Relaxed point defects in MnCoGa (P-3m1)

Each is one defect in a periodic cell, named by the atoms that it adds and removes. Nearby atoms may have rearranged, and its site needn't be the most stable one. Unless it was free, the lattice is the bulk crystal's, which may come from another functional.

One Mn vacancy (Co28Ga28Mn27, net moment 3.6 μB), relaxed in r2SCAN:
83
Lattice="-2.0592 -10.6997 0 10.2958 3.5666 0 4.1183 0 10.3973" pbc="T T T"
Mn 8.237 -7.131 0.098
Co 1.976 -8.345 1.041
Co 4.18 -4.816 1.034
Co 0.02 -4.669 1.041
Co 8.244 -4.667 0.973
Co 2.133 -1.24 0.977
Co 6.18 -1.19 1.005
Co 8.156 2.342 0.963
Ga 2.059 -5.943 1.465
Ga 4.147 -2.418 1.476
Ga 8.26 -2.335 1.48
Ga 6.129 1.187 1.469
Ga -0.131 -9.594 1.593
Ga 6.311 -6.017 1.585
Ga 10.288 1.347 1.591
Mn 0.001 -7.177 2.601
Mn 4.152 -7.117 2.594
Mn 6.214 -3.593 2.599
Mn 2.026 -3.54 2.598
Mn 4.081 -0.015 2.604
Mn 8.238 0.043 2.597
Ga 6.323 -8.231 3.6
Ga 8.245 -4.931 3.602
Ga 1.908 -1.107 3.61
Ga 2.095 -8.32 3.711
Ga 4.098 -4.725 3.7
Ga 6.178 -1.189 3.7
Ga 10.28 -1.221 3.696
Co 0.054 -9.491 4.242
Co 2.059 -5.943 4.192
Co 6.132 -5.91 4.229
Co 8.228 -2.44 4.17
Co 4.072 -2.337 4.175
Co 10.287 1.133 4.232
Co 6.234 1.21 4.174
Mn 8.236 -7.134 5.104
Mn 4.124 -7.136 5.183
Mn 2.06 -3.558 5.181
Mn 6.169 -3.556 5.179
Mn 10.289 -3.571 5.182
Mn 4.132 0.003 5.196
Mn 8.232 -0.012 5.177
Co 2.065 -8.321 6.224
Co 6.181 -8.321 6.163
Co 8.238 -4.763 6.163
Co 4.112 -4.745 6.21
Co 6.179 -1.186 6.22
Co 10.294 -1.198 6.197
Co 12.352 2.38 6.174
Ga 2.057 -5.942 6.671
Ga 6.174 -5.942 6.672
Ga 10.298 -5.948 6.693
Ga 4.113 -2.365 6.668
Ga 8.236 -2.39 6.658
Ga 6.188 1.196 6.667
Ga 10.295 1.182 6.678
Mn 4.115 -7.126 7.803
Mn 8.226 -7.139 7.766
Mn 6.177 -3.564 7.8
Mn 10.292 -3.567 7.8
Mn 4.132 0.005 7.836
Mn 8.231 -0.006 7.798
Mn 12.367 -0.002 7.799
Ga 2.057 -8.321 8.913
Ga 6.16 -8.335 8.915
Ga 8.251 -4.771 8.912
Ga 4.12 -4.731 8.928
Ga 6.18 -1.186 8.917
Ga 10.296 -1.189 8.899
Ga 12.357 2.38 8.894
Co 6.176 -5.947 9.369
Co 8.24 -2.386 9.382
Co 12.357 -2.373 9.387
Co 10.295 1.189 9.371
Co 4.104 -9.511 9.478
Co 10.306 -5.956 9.463
Co 4.121 -2.357 9.475
Mn 4.119 -7.105 10.389
Mn 8.213 -7.147 10.375
Mn 6.201 -3.58 10.385
Mn 10.302 -3.564 10.384
Mn 8.24 -0.009 10.384
Mn 12.347 0.006 10.382

One Co vacancy (Co27Ga28Mn28, net moment 1.6 μB), relaxed in r2SCAN:
83
Lattice="-2.0592 -10.6997 0 10.2958 3.5666 0 4.1183 0 10.3973" pbc="T T T"
Mn 4.109 -7.138 0.008
Mn 2.061 -3.558 0.009
Mn 6.181 -3.568 0.009
Co -0.004 -4.752 1.009
Co 4.116 -4.755 1.027
Co 6.182 -1.185 1.002
Co 8.237 2.374 1.021
Co 2.041 -8.322 1.069
Co 8.246 -4.771 1.093
Co 2.07 -1.173 1.07
Ga 0.002 -9.511 1.461
Ga 6.158 -5.951 1.511
Ga 2.059 -5.926 1.497
Ga 4.135 -2.387 1.495
Ga 8.233 -2.373 1.486
Ga 6.18 1.191 1.482
Ga 10.299 1.186 1.487
Mn 8.205 -7.151 2.596
Mn -0.002 -7.094 2.597
Mn 4.082 -7.15 2.635
Mn 6.207 -3.584 2.636
Mn 2.066 -3.531 2.632
Mn 4.155 -0.02 2.592
Mn 8.236 0.003 2.606
Ga 6.161 -8.326 3.726
Ga 4.119 -4.756 3.725
Ga 6.193 -1.199 3.726
Ga 10.299 -1.169 3.722
Ga 1.946 -8.385 3.782
Ga 8.345 -4.82 3.786
Ga 2.063 -1.06 3.78
Co 2.051 -5.972 4.207
Co 6.205 -5.935 4.213
Co 4.099 -2.358 4.206
Co 8.251 -2.409 4.206
Co 6.142 1.195 4.2
Co 10.319 1.218 4.201
Mn 4.119 -7.129 5.201
Mn 8.241 -7.129 5.196
Mn 2.061 -3.569 5.196
Mn 6.175 -3.564 5.203
Mn 10.297 -3.572 5.197
Mn 4.113 0.001 5.194
Mn 8.238 0.002 5.186
Co 6.176 -8.322 6.216
Co 4.116 -4.752 6.219
Co 6.187 -1.19 6.218
Co 10.296 -1.182 6.208
Co 2.09 -8.301 6.295
Co 8.201 -4.738 6.295
Co 12.357 2.337 6.284
Ga 10.294 -5.949 6.471
Ga 6.162 -5.954 6.701
Ga 2.051 -5.927 6.694
Ga 4.137 -2.376 6.694
Ga 8.251 -2.366 6.691
Ga 6.184 1.179 6.68
Ga 10.284 1.191 6.686
Mn 4.091 -7.151 7.815
Mn 8.282 -7.104 7.798
Mn 6.201 -3.57 7.816
Mn 10.302 -3.637 7.799
Mn 4.074 0.037 7.796
Mn 8.233 0.007 7.813
Mn 12.358 0.025 7.806
Ga 6.189 -8.308 8.923
Ga 4.119 -4.755 8.903
Ga 8.241 -4.758 8.943
Ga 6.169 -1.181 8.923
Ga 10.297 -1.205 8.889
Ga 12.357 2.385 8.931
Ga 2.052 -8.326 8.97
Co 4.126 -9.506 9.393
Co 6.173 -5.938 9.415
Co 10.291 -5.949 9.445
Co 4.123 -2.381 9.405
Co 8.236 -2.375 9.412
Co 12.354 -2.373 9.405
Co 10.298 1.183 9.401
Mn 4.117 -7.129 10.392
Mn 4.121 -0.004 10.39
Mn 8.241 0.001 10.386
Mn 12.355 0.002 10.388

One Ga vacancy (Co28Ga27Mn28, net moment 0.2 μB), relaxed in r2SCAN:
83
Lattice="-2.0592 -10.6997 0 10.2958 3.5666 0 4.1183 0 10.3973" pbc="T T T"
Mn 4.119 -7.129 0.017
Mn 8.229 -7.109 0.033
Mn 6.145 -3.569 0.007
Mn 2.05 -3.527 0.02
Mn 4.127 0.004 0.037
Mn 8.236 0.012 0.021
Mn -0.006 -7.109 0.118
Co 2.12 -8.356 0.993
Co 8.164 -4.771 0.975
Co 0.003 -4.664 0.999
Co 8.243 2.4 1.045
Co 4.023 -4.771 1.061
Co 6.223 -1.236 1.082
Co 2.066 -1.085 1.053
Ga 6.122 -5.915 1.494
Ga 4.099 -2.379 1.491
Ga 6.208 1.173 1.504
Ga 10.314 1.224 1.513
Ga 1.925 -6.028 1.624
Ga 8.365 -2.442 1.618
Mn -0.013 -9.35 1.721
Mn 4.095 -7.134 2.638
Mn 8.164 -7.125 2.645
Mn 2.053 -3.623 2.631
Mn 6.193 -3.524 2.627
Mn 4.146 -0.01 2.65
Mn 8.259 -0.022 2.636
Ga 1.889 -8.249 3.592
Ga 8.387 -4.674 3.581
Ga 10.298 -1.36 3.632
Ga 4.149 -4.745 3.744
Ga 2.035 -1.204 3.678
Ga 6.156 -8.329 3.764
Ga 6.167 -1.161 3.773
Co 6.224 -5.916 4.209
Co 4.106 -2.37 4.227
Co 10.284 1.131 4.2
Co 6.119 1.233 4.215
Co -0.015 -9.576 4.296
Co 2.111 -5.93 4.267
Co 8.192 -2.353 4.262
Mn 10.292 -3.569 5.13
Mn 4.121 -7.125 5.231
Mn 8.223 -7.143 5.216
Mn 2.045 -3.564 5.21
Mn 6.18 -3.567 5.214
Mn 4.11 0.01 5.226
Mn 8.226 0.011 5.22
Co 2.049 -8.316 6.19
Co 8.237 -4.751 6.172
Co 10.295 -1.197 6.188
Co 12.343 2.378 6.205
Co 6.17 -8.314 6.278
Co 4.117 -4.745 6.25
Co 6.162 -1.171 6.275
Ga 2.06 -5.945 6.719
Ga 6.182 -5.923 6.698
Ga 10.289 -5.945 6.737
Ga 4.1 -2.37 6.703
Ga 8.23 -2.372 6.704
Ga 6.161 1.212 6.701
Ga 10.293 1.177 6.688
Mn 8.218 -7.136 7.83
Mn 10.282 -3.557 7.795
Mn 6.165 -3.544 7.835
Mn 4.127 0.002 7.842
Mn 8.23 0.013 7.841
Mn 12.343 0.003 7.831
Mn 4.128 -7.118 7.875
Ga 2.06 -8.313 8.92
Ga 8.214 -4.757 8.937
Ga 4.11 -4.738 8.94
Ga 10.303 -1.194 8.949
Ga 12.347 2.385 8.929
Ga 6.166 -8.313 8.953
Ga 6.174 -1.147 8.964
Co 10.288 -5.936 9.393
Co 4.113 -2.357 9.423
Co 8.228 -2.368 9.4
Co 10.292 1.191 9.412
Co 6.161 -5.931 9.503
Co 12.355 -2.379 9.491
Co 4.114 -9.474 9.585
